Relaxed crystal structures

Zr3Sn2B4 (P-3m1), relaxed in r2SCAN:
{"group": "P-3m1", "cell": {"a": 3.223, "c": 14.551}, "sites": [["Zr", "1a", 0, 0, 0], ["Zr", "2c", 0, 0, 0.239], ["B", "2d", "1/3", "2/3", 0.1214], ["B", "2d", "1/3", "2/3", 0.8781], ["Sn", "2d", "1/3", "2/3", 0.4078]]}

Zr3Be2Si2Bi2 (P-3m1), relaxed in r2SCAN:
{"group": "P-3m1", "cell": {"a": 3.656, "c": 15.879}, "sites": [["Zr", "1a", 0, 0, 0], ["Zr", "2c", 0, 0, 0.2267], ["Be", "2d", "1/3", "2/3", 0.1142], ["Si", "2d", "1/3", "2/3", 0.8831], ["Bi", "2d", "1/3", "2/3", 0.3789]]}

Zr3Be2Pb2Si2 (P-3m1), relaxed in r2SCAN:
{"group": "P-3m1", "cell": {"a": 3.688, "c": 14.537}, "sites": [["Zr", "1a", 0, 0, 0], ["Zr", "2c", 0, 0, 0.2434], ["Be", "2d", "1/3", "2/3", 0.1261], ["Si", "2d", "1/3", "2/3", 0.8747], ["Pb", "2d", "1/3", "2/3", 0.4094]]}

Zr3Be2Si2Sb2 (P-3m1), relaxed in r2SCAN:
{"group": "P-3m1", "cell": {"a": 3.72, "c": 13.612}, "sites": [["Zr", "1a", 0, 0, 0], ["Zr", "2c", 0, 0, 0.2611], ["Be", "2d", "1/3", "2/3", 0.132], ["Si", "2d", "1/3", "2/3", 0.8654], ["Sb", "2d", "1/3", "2/3", 0.4176]]}

Zr3Be2PbSi2Bi (P3m1), relaxed in r2SCAN:
{"group": "P3m1", "cell": {"a": 3.705, "c": 14.403}, "sites": [["Zr", "1a", 0, 0, 0], ["Zr", "1a", 0, 0, 0.2451], ["Zr", "1a", 0, 0, 0.7535], ["Be", "1b", "1/3", "2/3", 0.1263], ["Si", "1c", "2/3", "1/3", 0.1265], ["Be", "1c", "2/3", "1/3", 0.874], ["Si", "1b", "1/3", "2/3", 0.8731], ["Pb", "1b", "1/3", "2/3", 0.4095], ["Bi", "1c", "2/3", "1/3", 0.5927]]}

Zr9Be8PbSi8Bi (P3m1), relaxed in r2SCAN:
{"group": "P3m1", "cell": {"a": 3.721, "c": 36.102}, "sites": [["Zr", "1a", 0, 0, 0], ["Zr", "1a", 0, 0, 0.1004], ["Zr", "1a", 0, 0, 0.2008], ["Zr", "1a", 0, 0, 0.3011], ["Zr", "1a", 0, 0, 0.3987], ["Zr", "1a", 0, 0, 0.6007], ["Zr", "1a", 0, 0, 0.6988], ["Zr", "1a", 0, 0, 0.7991], ["Zr", "1a", 0, 0, 0.8996], ["Be", "1c", "2/3", "1/3", 0.0502], ["Si", "1b", "1/3", "2/3", 0.0502], ["Be", "1b", "1/3", "2/3", 0.1505], ["Si", "1c", "2/3", "1/3", 0.1506], ["Be", "1c", "2/3", "1/3", 0.2509], ["Si", "1b", "1/3", "2/3", 0.251], ["Be", "1b", "1/3", "2/3", 0.3515], ["Si", "1c", "2/3", "1/3", 0.3515], ["Be", "1c", "2/3", "1/3", 0.6487], ["Si", "1b", "1/3", "2/3", 0.6483], ["Be", "1b", "1/3", "2/3", 0.7489], ["Si", "1c", "2/3", "1/3", 0.749], ["Be", "1c", "2/3", "1/3", 0.8494], ["Si", "1b", "1/3", "2/3", 0.8494], ["Be", "1b", "1/3", "2/3", 0.9498], ["Si", "1c", "2/3", "1/3", 0.9498], ["Pb", "1b", "1/3", "2/3", 0.4641], ["Bi", "1c", "2/3", "1/3", 0.5368]]}

Zr9Be8PbSi8Bi (P3m1), relaxed in PBEsol:
{"group": "P3m1", "cell": {"a": 3.705, "c": 35.621}, "sites": [["Zr", "1a", 0, 0, 0], ["Zr", "1a", 0, 0, 0.1004], ["Zr", "1a", 0, 0, 0.2008], ["Zr", "1a", 0, 0, 0.3012], ["Zr", "1a", 0, 0, 0.3991], ["Zr", "1a", 0, 0, 0.6006], ["Zr", "1a", 0, 0, 0.6989], ["Zr", "1a", 0, 0, 0.7992], ["Zr", "1a", 0, 0, 0.8996], ["Be", "1c", "2/3", "1/3", 0.0502], ["Si", "1b", "1/3", "2/3", 0.0502], ["Be", "1b", "1/3", "2/3", 0.1506], ["Si", "1c", "2/3", "1/3", 0.1506], ["Be", "1c", "2/3", "1/3", 0.251], ["Si", "1b", "1/3", "2/3", 0.2511], ["Be", "1b", "1/3", "2/3", 0.3517], ["Si", "1c", "2/3", "1/3", 0.3517], ["Be", "1c", "2/3", "1/3", 0.6487], ["Si", "1b", "1/3", "2/3", 0.6483], ["Be", "1b", "1/3", "2/3", 0.749], ["Si", "1c", "2/3", "1/3", 0.749], ["Be", "1c", "2/3", "1/3", 0.8494], ["Si", "1b", "1/3", "2/3", 0.8494], ["Be", "1b", "1/3", "2/3", 0.9498], ["Si", "1c", "2/3", "1/3", 0.9498], ["Pb", "1b", "1/3", "2/3", 0.4644], ["Bi", "1c", "2/3", "1/3", 0.5366]]}

Zr9Be8PbSi8Bi (P-3m1), relaxed in r2SCAN:
{"group": "P-3m1", "cell": {"a": 3.711, "c": 73.692}, "sites": [["Zr", "2c", 0, 0, 0.0577], ["Zr", "2c", 0, 0, 0.1061], ["Zr", "2c", 0, 0, 0.1553], ["Zr", "2c", 0, 0, 0.2046], ["Zr", "2c", 0, 0, 0.2539], ["Zr", "2c", 0, 0, 0.3031], ["Zr", "2c", 0, 0, 0.3524], ["Zr", "2c", 0, 0, 0.4016], ["Zr", "2c", 0, 0, 0.4495], ["Be", "2d", "2/3", "1/3", 0.0816], ["Si", "2d", "1/3", "2/3", 0.0811], ["Be", "2d", "1/3", "2/3", 0.1306], ["Si", "2d", "2/3", "1/3", 0.1307], ["Be", "2d", "2/3", "1/3", 0.18], ["Si", "2d", "1/3", "2/3", 0.1799], ["Be", "2d", "1/3", "2/3", 0.2292], ["Si", "2d", "2/3", "1/3", 0.2292], ["Be", "2d", "2/3", "1/3", 0.2785], ["Si", "2d", "1/3", "2/3", 0.2785], ["Be", "2d", "1/3", "2/3", 0.3277], ["Si", "2d", "2/3", "1/3", 0.3278], ["Be", "2d", "2/3", "1/3", 0.377], ["Si", "2d", "1/3", "2/3", 0.377], ["Be", "2d", "1/3", "2/3", 0.4264], ["Si", "2d", "2/3", "1/3", 0.4263], ["Pb", "2d", "1/3", "2/3", 0.4822], ["Bi", "2d", "2/3", "1/3", 0.0251]]}

Zr9Be8PbSi8Bi (P2/m), relaxed in r2SCAN:
{"group": "P2/m", "cell": {"a": 6.439, "b": 3.722, "c": 36.227, "beta": 89.94}, "sites": [["Zr", "1a", 0, 0, 0], ["Zr", "1e", 0.5, 0.5, 0], ["Zr", "2m", -0.0005, 0, 0.1001], ["Zr", "2n", 0.4993, 0.5, 0.1001], ["Zr", "2m", -0.0013, 0, 0.2001], ["Zr", "2n", 0.4988, 0.5, 0.2001], ["Zr", "2m", -0.0018, 0, 0.3002], ["Zr", "2n", 0.4979, 0.5, 0.3002], ["Zr", "2m", -0.0028, 0, 0.3982], ["Zr", "2n", 0.4988, 0.5, 0.3973], ["Be", "2m", 0.6665, 0, 0.05], ["Be", "2n", 0.1665, 0.5, 0.05], ["Si", "2m", 0.333, 0, 0.0501], ["Si", "2n", 0.833, 0.5, 0.0501], ["Be", "2m", 0.3323, 0, 0.1501], ["Be", "2n", 0.8322, 0.5, 0.1501], ["Si", "2m", 0.6658, 0, 0.1501], ["Si", "2n", 0.1658, 0.5, 0.1501], ["Be", "2m", 0.6652, 0, 0.2501], ["Be", "2n", 0.1653, 0.5, 0.2502], ["Si", "2m", 0.3318, 0, 0.2502], ["Si", "2n", 0.8317, 0.5, 0.2502], ["Be", "2m", 0.3313, 0, 0.3504], ["Be", "2n", 0.8311, 0.5, 0.3502], ["Si", "2m", 0.665, 0, 0.3504], ["Si", "2n", 0.1642, 0.5, 0.3506], ["Pb", "2m", 0.3425, 0, 0.4642], ["Bi", "2n", 0.8213, 0.5, 0.4613]]}
